Relaxed structures from a DFT study of an ordered monolayer of the phosphonic acid C12H11O3P (R-PO(OH)2 → RPO3H* + ½ H2, R = biphenyl-4-yl) on bare Mo(110)

They can include metastable forms, forms that only their symmetry keeps from distorting, and reference structures, such as a clean host or a free molecule. Many lattices were held, and may come from another functional. Learned potentials proposed many of the starting structures, and made any amorphous part.

A slab (24 C, 20 H, 24 Mo, 6 O and 2 P atoms), relaxed in rev-vdW-DF2 with the first 12 atoms held:
76
Lattice="0 7.7012 0 -5.4456 0 0 0 0 36" pbc="T T F"
Mo -4.538 1.284 1
Mo -1.815 1.284 1
Mo -2.723 3.851 1
Mo 0 3.851 1
Mo -3.63 6.418 1
Mo -0.908 6.418 1
Mo -2.723 0 3.223
Mo 0 0 3.223
Mo -3.63 2.567 3.223
Mo -0.908 2.567 3.223
Mo -4.538 5.134 3.223
Mo -1.815 5.134 3.223
Mo -4.545 1.285 5.446
Mo -1.807 1.282 5.446
Mo -5.444 3.849 5.467
Mo -2.71 3.854 5.458
Mo -3.646 6.42 5.452
Mo -0.908 6.419 5.473
Mo -2.779 0.018 7.6
Mo -3.589 2.56 7.574
Mo -4.542 5.115 7.648
Mo -1.806 5.148 7.611
Mo -0.868 2.584 7.672
Mo -0.04 7.672 7.672
O -2.851 0.118 9.818
O -0.271 7.468 9.831
O -3.528 2.494 9.855
O -0.657 2.779 9.852
O -4.425 4.797 9.861
H -3.335 1.479 10.045
O -1.934 5.49 9.988
H -2.94 5.236 10.066
P -4.784 3.363 10.338
P -1.628 7.044 10.359
C -4.721 3.399 12.127
C -1.639 7.189 12.139
H -5.186 0.51 12.183
H -1.192 4.392 12.254
H -2.79 2.428 12.355
H -3.559 6.207 12.441
C -0.588 0.159 12.776
C -0.323 4.033 12.81
C -3.622 2.929 12.861
C -2.721 6.733 12.912
C -0.62 0.383 14.147
C -3.568 3.117 14.242
C -0.256 4.228 14.183
C -2.742 6.954 14.287
H -5.225 0.918 14.59
H -1.09 4.744 14.661
H -2.692 2.739 14.773
H -3.602 6.584 14.85
C -4.593 3.792 14.938
C -1.699 7.646 14.942
C -1.729 0.209 16.404
H -5.317 1.347 16.447
C -4.513 4.055 16.399
H -0.912 5.209 16.504
H -2.643 2.982 16.735
H -3.591 6.846 16.805
C -0.705 0.951 17.028
C -0.063 4.805 17.057
C -3.443 3.576 17.182
C -2.772 7.435 17.224
C -0.719 1.207 18.398
C -0.001 5.06 18.425
C -3.378 3.835 18.551
C -2.789 7.694 18.594
H -5.353 1.792 18.837
H -0.794 5.651 18.891
H -2.532 3.45 19.122
C -1.763 0.727 19.192
C -4.38 4.573 19.183
H -3.618 7.314 19.194
H -1.779 0.927 20.266
H -4.327 4.772 20.257

A slab (24 C, 20 H, 24 Mo, 6 O and 2 P atoms), relaxed in rev-vdW-DF2 with the first 12 atoms held:
76
Lattice="0 7.7012 0 -5.4456 0 0 0 0 36" pbc="T T F"
Mo -4.538 1.284 1
Mo -1.815 1.284 1
Mo -2.723 3.851 1
Mo 0 3.851 1
Mo -3.63 6.418 1
Mo -0.908 6.418 1
Mo -2.723 0 3.223
Mo 0 0 3.223
Mo -3.63 2.567 3.223
Mo -0.908 2.567 3.223
Mo -4.538 5.134 3.223
Mo -1.815 5.134 3.223
Mo -5.445 3.851 5.436
Mo -4.539 1.283 5.478
Mo -1.815 1.282 5.452
Mo -2.731 3.847 5.452
Mo -3.636 6.419 5.47
Mo -0.897 6.421 5.454
Mo -3.649 2.555 7.611
Mo -0.927 2.592 7.618
Mo -1.761 5.123 7.572
Mo -2.723 7.667 7.637
Mo -0.014 0.026 7.674
Mo -4.522 5.152 7.665
O -0.889 2.716 9.824
O -4.299 5.232 9.813
O -1.723 5.169 9.831
O -0.077 0.257 9.881
O -2.79 7.403 9.85
O -3.827 2.172 10.038
H -3.25 1.339 10.059
H -1.513 4.213 10.098
P -3.059 5.962 10.312
P -5.354 1.681 10.383
C -3.013 5.886 12.098
C -0.02 1.795 12.173
H -1.942 2.806 12.163
H -1.083 6.867 12.202
H -4.911 4.873 12.298
H -3.556 0.827 12.53
C -1.129 2.408 12.779
C -4.066 5.32 12.828
C -1.908 6.431 12.775
C -4.428 1.308 12.98
C -1.199 2.521 14.168
C -4.039 5.348 14.222
C -1.881 6.44 14.167
C -4.494 1.44 14.364
H -2.06 3.018 14.624
H -1.034 6.897 14.686
H -4.868 4.912 14.786
C -2.956 5.92 14.91
H -3.677 1.055 14.979
C -0.157 2.043 14.98
C -2.961 6.013 16.389
C -0.204 2.182 16.454
H -4.871 7.029 16.474
H -3.747 3.211 16.573
H -2.104 1.166 16.688
H -1.053 5.021 16.658
C -4.594 2.81 17.136
C -4.036 6.626 17.054
C -1.287 1.684 17.197
C -1.89 5.521 17.153
C -4.035 6.761 18.442
C -4.629 2.954 18.523
C -1.901 5.633 18.544
C -1.312 1.811 18.586
H -4.87 7.268 18.932
H -3.809 3.469 19.028
H -2.156 1.401 19.145
H -1.067 5.224 19.119
C -2.968 6.258 19.192
C -0.264 2.452 19.252
H -0.291 2.562 20.34
H -2.97 6.352 20.281

A slab (24 C, 20 H, 24 Mo, 6 O and 2 P atoms), relaxed in rev-vdW-DF2 with the first 12 atoms held:
76
Lattice="5.4456 0 0 -2.7228 7.7012 0 0 0 36" pbc="T T F"
Mo 0.908 1.284 1
Mo 3.63 1.284 1
Mo 0 3.851 1
Mo 2.723 3.851 1
Mo -0.908 6.418 1
Mo 1.815 6.418 1
Mo 0 0 3.223
Mo 2.723 0 3.223
Mo -0.908 2.567 3.223
Mo 1.815 2.567 3.223
Mo -1.815 5.134 3.223
Mo 0.908 5.134 3.223
Mo 3.634 1.289 5.433
Mo 2.728 3.855 5.449
Mo 1.799 6.423 5.445
Mo 0.918 1.278 5.458
Mo 0.007 3.847 5.469
Mo -0.909 6.421 5.473
Mo 5.367 0.047 7.607
Mo 1.899 2.515 7.621
Mo -0.9 2.615 7.614
Mo 0.899 5.096 7.626
Mo 3.61 5.161 7.599
Mo -0.006 7.648 7.672
O 5.368 0.162 9.845
O 1.957 2.499 9.802
O -0.236 7.411 9.8
O 0.9 4.845 9.851
O 3.479 5.488 9.947
O -0.583 2.711 9.967
H 2.473 5.302 10.025
H -0.486 1.688 10.08
P 0.852 3.385 10.343
P -1.599 7.036 10.34
C 0.918 3.439 12.13
C -1.549 7.07 12.125
H 3.152 0.213 12.192
H 2.896 2.59 12.236
H -1.037 4.348 12.337
H 1.922 6.196 12.379
C 2.069 3.018 12.807
C -0.421 7.569 12.785
C -0.148 3.987 12.859
C 2.796 6.627 12.877
C 2.146 3.135 14.193
C -0.065 4.092 14.243
C -0.401 7.644 14.174
C 2.819 6.723 14.265
H 3.195 0.364 14.677
H 3.038 2.78 14.714
H -0.888 4.552 14.794
H 1.968 6.354 14.841
C 1.082 3.667 14.935
C -1.507 7.245 14.938
C 1.171 3.805 16.405
H 3.143 4.689 16.377
C -1.5 7.37 16.412
H 4.702 0.555 16.511
H 0.46 6.487 16.676
H -0.79 2.987 16.795
C 2.319 4.346 17.004
C 0.117 0.205 17.086
C 0.107 3.425 17.237
C -0.395 6.952 17.171
C 2.403 4.503 18.387
C 0.119 0.339 18.472
C 0.199 3.557 18.621
C -0.397 7.077 18.56
H 3.291 4.963 18.819
H 4.701 0.781 18.971
H 0.462 6.718 19.128
H -0.631 3.228 19.249
C 1.346 4.095 19.203
C -1.498 7.631 19.217
H 1.228 0.035 20.304
H 1.412 4.208 20.288

A slab (24 C, 20 H, 24 Mo, 6 O and 2 P atoms), relaxed in rev-vdW-DF2 with the first 12 atoms held:
76
Lattice="5.4456 7.7012 0 -3.6304 2.5671 0 0 0 36" pbc="T T F"
Mo -1.815 1.284 1
Mo 0.908 1.284 1
Mo 0 3.851 1
Mo 2.723 3.851 1
Mo 1.815 6.418 1
Mo 4.538 6.418 1
Mo 0 0 3.223
Mo -0.908 2.567 3.223
Mo 1.815 2.567 3.223
Mo 0.908 5.134 3.223
Mo 3.63 5.134 3.223
Mo 2.723 7.701 3.223
Mo 0.002 3.85 5.443
Mo 0.908 8.984 5.442
Mo -1.813 1.284 5.46
Mo 0.908 1.287 5.452
Mo -0.906 6.419 5.463
Mo 1.816 6.421 5.452
Mo -1.808 5.134 7.607
Mo 0.907 5.121 7.611
Mo 2.73 7.704 7.605
Mo 1.815 10.254 7.607
Mo -0.919 2.565 7.654
Mo 3.617 5.131 7.657
O -0.956 2.393 9.807
O 0.761 5.083 9.836
O -0.056 7.526 9.806
O 5.305 7.651 9.831
O 1.941 2.889 9.948
O 2.852 8.027 9.947
H 2.134 8.749 10.049
H 1.22 3.607 10.052
P -1.147 0.978 10.336
P -0.245 6.112 10.343
C -1.122 1.048 12.123
C -0.223 6.188 12.129
H -1.674 3.133 12.19
H 2.819 5.696 12.203
H 0.366 4.124 12.41
H 1.246 9.24 12.382
C -1.417 2.25 12.779
C 3.092 4.815 12.789
C 0.086 5.059 12.898
C 4.618 7.609 12.88
C -1.409 2.304 14.171
C 3.088 4.872 14.179
C 0.095 5.13 14.286
C 4.623 7.673 14.271
H -1.667 3.239 14.673
H 2.786 5.807 14.651
H 0.405 4.245 14.843
H 1.262 9.355 14.849
C -1.11 1.171 14.936
C -0.22 6.32 14.968
C -1.091 1.243 16.424
H 0.982 1.859 16.538
C -0.203 6.389 16.45
H 3.305 5.992 16.572
H 2.289 8.339 16.659
H -0.083 4.237 16.768
C 0.075 1.625 17.103
C 3.371 5.055 17.128
C -0.119 5.223 17.236
C 3.208 8.64 17.17
C 0.093 1.697 18.497
C 3.398 5.119 18.52
C -0.084 5.287 18.628
C 3.222 8.724 18.563
H 1.016 1.986 19.005
H 3.345 6.096 19.006
H 2.311 8.5 19.122
C -1.057 1.402 19.23
H -0.008 4.36 19.201
C -0.14 6.52 19.28
H -1.045 1.465 20.321
H -0.115 6.571 20.372

A slab (24 C, 20 H, 28 Mo, 6 O and 2 P atoms), relaxed in rev-vdW-DF2 with the first 14 atoms held:
80
Lattice="4.538 10.2683 0 -3.6304 2.5671 0 0 0 36" pbc="T T F"
Mo -1.815 1.284 1
Mo -2.723 3.851 1
Mo 0 3.851 1
Mo -0.908 6.418 1
Mo 1.815 6.418 1
Mo 0.908 8.985 1
Mo 3.63 8.985 1
Mo 0 0 3.223
Mo -0.908 2.567 3.223
Mo -1.815 5.134 3.223
Mo 0.908 5.134 3.223
Mo 0 7.701 3.223
Mo 2.723 7.701 3.223
Mo 1.815 10.268 3.223
Mo -0.903 6.414 5.44
Mo 3.623 8.989 5.419
Mo -2.724 3.849 5.471
Mo 0.002 3.848 5.455
Mo 1.816 6.415 5.468
Mo 0.913 8.995 5.466
Mo 2.716 11.549 5.474
Mo 1.814 10.269 7.54
Mo -0.89 2.573 7.629
Mo -1.819 5.123 7.611
Mo 0.918 5.138 7.605
Mo 0.001 7.675 7.607
Mo 2.725 7.723 7.688
Mo 4.52 10.262 7.693
O -3.462 2.687 9.843
O 2.744 7.504 9.834
O -0.133 7.611 9.776
O -0.894 2.76 9.872
O -2.073 4.939 9.957
H 0.627 2.794 10.062
O 1.089 5.488 10.14
H 0.412 6.27 10.15
P -2.205 3.359 10.374
P 2.569 6.099 10.389
C -0.72 8.686 12.141
H 0.193 10.643 12.071
C -2.284 3.387 12.16
H 3.794 10.541 12.24
H -0.21 3.969 12.41
H -1.505 6.694 12.507
C -0.015 9.768 12.692
C 0.141 0.546 12.823
C -1.158 3.758 12.913
C -0.971 7.552 12.929
C 0.445 9.705 14.005
C 0.062 0.663 14.209
C -0.519 7.503 14.243
C -1.239 3.846 14.298
H 1.019 10.546 14.405
H 3.633 10.767 14.693
H -0.748 6.622 14.848
C 0.213 8.568 14.803
H -0.332 4.081 14.861
C -2.452 3.61 14.98
H 1.005 6.345 16.169
C 0.7 8.489 16.197
C -2.551 3.789 16.448
H -0.826 5.096 16.597
H 0.566 10.618 16.566
H 3.837 10.266 16.706
C 1.014 7.249 16.784
C 0.826 9.644 16.987
C -1.623 4.589 17.141
C 0.049 0.622 17.198
C 1.392 7.163 18.123
C 1.209 9.561 18.324
C -1.71 4.777 18.519
H 1.651 6.189 18.549
C -0.035 0.804 18.577
C 1.482 8.319 18.903
H 1.269 10.475 18.92
H -0.978 5.415 19.021
H 3.697 10.588 19.132
C -2.73 4.163 19.247
H 1.777 8.252 19.953
H -2.802 4.307 20.328

A slab (24 C, 20 H, 28 Mo, 6 O and 2 P atoms), relaxed in rev-vdW-DF2 with the first 14 atoms held:
80
Lattice="-9.076 2.5671 0 -0.9076 -5.1342 0 0 0 36" pbc="T T F"
Mo -2.723 -3.851 1
Mo -9.076 -1.284 1
Mo -6.353 -1.284 1
Mo -3.63 -1.284 1
Mo -0.908 -1.284 1
Mo -7.261 1.283 1
Mo -4.538 1.284 1
Mo -7.261 -2.567 3.223
Mo -4.538 -2.567 3.223
Mo -1.815 -2.567 3.223
Mo -8.168 0 3.223
Mo -5.446 0 3.223
Mo -2.723 0 3.223
Mo 0 0 3.223
Mo -3.63 -1.272 5.448
Mo -5.448 -3.842 5.468
Mo -2.739 -3.835 5.458
Mo -9.075 -1.299 5.45
Mo -6.355 -1.285 5.459
Mo -0.904 -1.287 5.456
Mo -7.249 1.267 5.455
Mo -9.069 2.556 7.534
Mo -1.812 -2.572 7.594
Mo -4.574 -2.542 7.647
Mo -5.411 -0.013 7.607
Mo -2.685 0.035 7.641
Mo -7.295 -2.582 7.677
Mo -8.174 -0.008 7.651
O -8.11 0.194 9.789
O -7.421 -2.846 9.86
O -4.532 -2.595 9.884
O -1.978 -2.627 9.923
O -2.327 0.261 9.897
O -5.537 -0.013 9.951
H -2.022 -1.649 10.125
H -5.539 -0.99 10.156
P -6.866 0.883 10.338
P -3.352 -3.427 10.376
H -8.594 -0.615 12.116
C -7.002 0.85 12.123
C -3.284 -3.379 12.167
H -4.149 -1.391 12.302
H -6.352 -2.816 12.436
H -1.452 -0.195 12.363
C -7.95 0.014 12.737
C -2.744 -4.452 12.891
C -3.744 -2.244 12.856
C -6.178 1.665 12.914
C -8.067 -0.002 14.128
C -3.694 -2.203 14.248
C -2.709 -4.409 14.284
C -6.307 1.65 14.3
H -8.811 -0.65 14.6
H -4.067 -1.32 14.777
H -1.396 -0.125 14.841
H -6.571 -2.846 14.913
C -7.252 0.819 14.924
C -3.196 -3.292 14.98
C -7.382 0.824 16.406
C -3.216 -3.277 16.468
H -9.208 -2.351 16.483
H -3.959 0.464 16.601
H -1.575 -1.876 16.671
H -6.492 -1.131 16.669
C -7.942 1.929 17.066
C -4.154 -4.057 17.161
C -2.316 -2.486 17.197
C -6.93 -0.263 17.17
C -8.051 1.947 18.457
C -4.196 -4.043 18.556
C -2.349 -2.482 18.593
C -7.022 -0.238 18.563
H -9.408 -2.32 18.949
H -1.637 -1.863 19.144
H -6.656 -1.09 19.141
H -4.033 0.486 19.079
C -7.582 0.867 19.21
C -3.29 -3.259 19.275
H -7.654 0.887 20.3
H -3.317 -3.253 20.367

A slab (24 C, 20 H, 28 Mo, 6 O and 2 P atoms), relaxed in rev-vdW-DF2 with the first 14 atoms held:
80
Lattice="4.538 10.2683 0 -3.6304 2.5671 0 0 0 36" pbc="T T F"
Mo -1.815 1.284 1
Mo -2.723 3.851 1
Mo 0 3.851 1
Mo -0.908 6.418 1
Mo 1.815 6.418 1
Mo 0.908 8.985 1
Mo 3.63 8.985 1
Mo 0 0 3.223
Mo -0.908 2.567 3.223
Mo -1.815 5.134 3.223
Mo 0.908 5.134 3.223
Mo 0 7.701 3.223
Mo 2.723 7.701 3.223
Mo 1.815 10.268 3.223
Mo 3.639 8.984 5.439
Mo 2.713 11.544 5.424
Mo -2.732 3.869 5.467
Mo -0.007 3.863 5.479
Mo -0.903 6.413 5.478
Mo 1.832 6.422 5.455
Mo 0.909 8.967 5.473
Mo 1.833 10.295 7.548
Mo -0.943 2.533 7.579
Mo 0.909 5.117 7.57
Mo 4.499 10.29 7.555
Mo 0.048 7.687 7.687
Mo 2.794 7.716 7.655
Mo -1.881 5.128 7.771
O -1.434 3.665 9.432
O 1.077 4.026 9.547
O 2.823 7.888 9.834
O 0.307 7.562 9.922
P -0.241 4.014 10.375
H -0.245 6.239 10.531
H 0.483 10.083 10.485
H -0.076 1.063 10.584
P 1.54 8.164 10.643
O 1.366 9.709 10.877
O -0.489 5.395 11.063
H 2.171 5.474 11.347
C -0.119 1.495 11.589
C -0.221 2.885 11.755
C 1.783 7.404 12.245
C 2.07 6.03 12.281
H 0.997 12.425 12.522
C -0.044 0.659 12.7
C -0.324 3.404 13.056
H -0.451 4.477 13.201
H 1.476 9.174 13.449
C 2.247 5.37 13.489
H -1.131 6.876 13.456
C 1.691 8.102 13.455
C -0.088 1.172 14.014
H 0.944 11.265 14.119
C -0.272 2.56 14.157
C 2.137 6.05 14.717
C 1.858 7.429 14.663
H -0.382 3.006 15.147
C 1.046 11.741 15.096
C 0.079 0.306 15.206
H -1.325 5.91 15.177
H 1.758 7.993 15.59
C 2.345 5.352 16.009
C -1.204 6.513 16.079
H 1.255 9.85 16.099
C 1.221 10.934 16.217
C 0.215 0.857 16.496
H 0.187 1.938 16.64
C 2.493 6.068 17.213
H 2.444 7.157 17.215
H -0.907 4.769 17.308
C -0.979 5.86 17.29
C 1.347 11.498 17.488
C -3.238 2.618 17.618
C -0.917 7.982 18.424
H 1.491 10.859 18.362
C -0.835 6.589 18.472
H -3.135 3.083 18.603
H -0.807 8.571 19.338
H -0.648 6.076 19.418

A slab (24 C, 20 H, 28 Mo, 6 O and 2 P atoms), relaxed in rev-vdW-DF2 with the first 14 atoms held:
80
Lattice="4.538 10.2683 0 -3.6304 2.5671 0 0 0 36" pbc="T T F"
Mo -1.815 1.284 1
Mo -2.723 3.851 1
Mo 0 3.851 1
Mo -0.908 6.418 1
Mo 1.815 6.418 1
Mo 0.908 8.985 1
Mo 3.63 8.985 1
Mo 0 0 3.223
Mo -0.908 2.567 3.223
Mo -1.815 5.134 3.223
Mo 0.908 5.134 3.223
Mo 0 7.701 3.223
Mo 2.723 7.701 3.223
Mo 1.815 10.268 3.223
Mo -1.807 1.282 5.422
Mo -0.918 6.417 5.426
Mo -2.723 3.845 5.474
Mo 0.001 3.852 5.478
Mo 1.81 6.417 5.466
Mo 0.905 8.984 5.464
Mo 3.634 8.985 5.464
Mo 0.002 0.007 7.536
Mo 0.909 5.137 7.555
Mo 2.734 7.71 7.624
Mo 1.823 10.281 7.632
Mo -0.909 2.523 7.703
Mo -1.806 5.16 7.653
Mo -0.005 7.713 7.668
O -1.023 2.626 9.829
O -1.661 5.096 9.835
O 0.164 7.796 9.78
O 2.702 7.886 9.886
O 1.509 10.063 9.982
H 0.563 10.468 10.071
H 1.275 3.703 10.447
P 1.386 8.491 10.378
P -0.897 3.968 10.555
O 0.603 4.433 10.737
H 0.039 0.834 11.468
C 1.122 8.485 12.146
C -1.582 3.781 12.201
H 0.894 6.329 12.205
C -2.946 3.477 12.351
H 1.257 10.636 12.416
C 0.784 7.266 12.76
C 0.995 9.678 12.874
H 0.293 4.074 13.237
C -0.779 3.882 13.344
C 0.136 0.757 13.621
H 3.599 10.846 13.704
C 0.273 7.258 14.053
C 0.459 9.659 14.161
H 0.024 6.302 14.518
C -1.332 3.714 14.61
H 0.296 10.612 14.672
C -2.706 3.458 14.783
C 0.047 8.455 14.761
H -0.671 3.765 15.477
H 3.013 10.122 15.527
H -1.722 6.588 15.675
C 0.334 0.805 16.14
C -0.669 8.448 16.056
C 2.069 4.841 16.382
C 3.595 10.522 16.362
H 0.151 10.327 16.758
C -0.525 9.499 16.979
H -1.622 4.336 17.133
C -2.6 3.868 17.26
C 1.358 4.853 17.582
C 3.048 10.464 17.643
H 0.672 4.033 17.81
H 2.06 10.023 17.786
C 2.398 6.942 18.18
C 0.487 1.236 18.541
C 1.519 5.903 18.489
C -0.779 0.682 18.741
H 2.537 7.771 18.879
H -2.575 4.199 19.387
H 0.958 5.915 19.426
H 3.326 10.905 19.743

A slab (12 C, 10 H, 16 Mo, 3 O and 1 P atoms), relaxed in rev-vdW-DF2 with the first 8 atoms held:
42
Lattice="3.6304 5.1342 0 -3.6304 2.5671 0 0 0 36" pbc="T T F"
Mo -1.815 1.284 1
Mo 0.908 1.284 1
Mo 0 3.851 1
Mo 2.723 3.851 1
Mo 0 0 3.223
Mo -0.908 2.567 3.223
Mo 1.815 2.567 3.223
Mo 0.908 5.134 3.223
Mo -0.908 6.414 5.42
Mo -1.806 1.281 5.47
Mo 0.902 1.283 5.477
Mo -0.01 3.851 5.471
Mo 0.914 5.153 7.55
Mo -1.797 5.125 7.578
Mo -0.006 7.684 7.578
Mo -0.89 2.604 7.757
O 0.598 2.566 9.504
O -2.559 2.607 9.64
P 0.612 1.316 10.416
H -1.554 1.538 10.501
H -0.449 5.246 10.712
O -0.825 1.084 11.035
C -0.708 4.775 11.668
C -1.934 4.107 11.81
H 1.156 5.299 12.571
C 0.191 4.816 12.732
C -2.249 3.503 13.036
H -3.198 2.977 13.161
C -0.105 4.206 13.968
C -1.351 3.564 14.094
H 2.135 5.766 14.283
H -1.631 3.096 15.038
C 0.867 4.2 15.088
C 1.993 5.043 15.09
H 0.17 0.513 16.093
C 2.931 4.988 16.121
H -0.148 2.658 16.226
C 0.712 3.327 16.181
C 1.648 3.271 17.211
C 2.773 4.097 17.184
H 1.503 2.568 18.036
H -0.108 6.608 17.976

A slab (12 C, 10 H, 16 Mo, 3 O and 1 P atoms), relaxed in rev-vdW-DF2 with the first 8 atoms held:
42
Lattice="3.6304 5.1342 0 -3.6304 2.5671 0 0 0 36" pbc="T T F"
Mo -1.815 1.284 1
Mo 0.908 1.284 1
Mo 0 3.851 1
Mo 2.723 3.851 1
Mo 0 0 3.223
Mo -0.908 2.567 3.223
Mo 1.815 2.567 3.223
Mo 0.908 5.134 3.223
Mo -0.906 6.409 5.431
Mo 0.902 1.278 5.47
Mo -0.003 3.856 5.461
Mo 1.817 6.414 5.47
Mo 0.91 5.167 7.53
Mo -0.883 2.64 7.6
Mo -1.827 5.112 7.638
Mo 0.031 7.643 7.691
O 0.311 2.644 9.477
O -3.305 2.684 9.889
P 0.069 1.514 10.516
H -2.144 1.937 10.554
H -0.952 5.4 10.764
O -1.376 1.543 11.117
C -1.232 4.977 11.736
C 1.161 1.768 11.9
H 0.631 5.526 12.627
C -0.343 5.065 12.805
C 0.821 1.241 13.154
H -0.137 0.735 13.296
C -0.667 4.537 14.07
C -1.924 3.922 14.218
H 1.542 6.143 14.37
H -2.221 3.521 15.186
C 0.289 4.58 15.202
C 1.404 5.437 15.192
H -0.432 0.948 16.192
C 2.334 5.416 16.231
C 0.13 3.738 16.317
H -0.724 3.062 16.371
C 2.176 4.552 17.315
C 1.057 3.718 17.357
H 2.92 4.524 18.115
H 0.91 3.037 18.199

A slab (12 C, 10 H, 16 Mo, 3 O and 1 P atoms), relaxed in rev-vdW-DF2 with the first 8 atoms held:
42
Lattice="5.4456 0 0 -1.8152 5.1342 0 0 0 36" pbc="T T F"
Mo 0.908 1.284 1
Mo 3.63 1.284 1
Mo 0 3.851 1
Mo 2.723 3.851 1
Mo 0 0 3.223
Mo 2.723 0 3.223
Mo -0.908 2.567 3.223
Mo 1.815 2.567 3.223
Mo 0.902 1.282 5.421
Mo 2.729 3.835 5.444
Mo 3.635 1.277 5.477
Mo 0.021 3.842 5.478
Mo -1.782 5.118 7.55
Mo 1.863 2.545 7.604
Mo 2.645 0.075 7.66
Mo -0.802 2.515 7.725
O 2.162 4.193 9.182
O 4.224 2.851 9.873
H 0.426 0.688 10.179
P 3.163 3.832 10.348
O 0.096 0.081 10.912
H 0.664 4.663 11.436
C 2.227 3.187 11.714
C 1.02 3.822 12.033
H 3.599 1.587 12.213
C 2.656 2.082 12.464
C 0.253 3.358 13.092
H -0.702 3.836 13.308
C 1.876 1.625 13.526
C 0.66 2.249 13.85
H 2.221 0.779 14.123
H 3.38 4.85 14.187
C -0.205 1.74 14.94
C 4.866 0.388 14.981
C -0.709 2.602 15.928
H -0.44 3.661 15.908
H 1.923 3.987 15.981
C 2.206 5.042 15.982
C 3.9 2.121 16.935
C 3.538 0.772 16.966
H 3.525 2.807 17.699
H 2.874 0.398 17.75
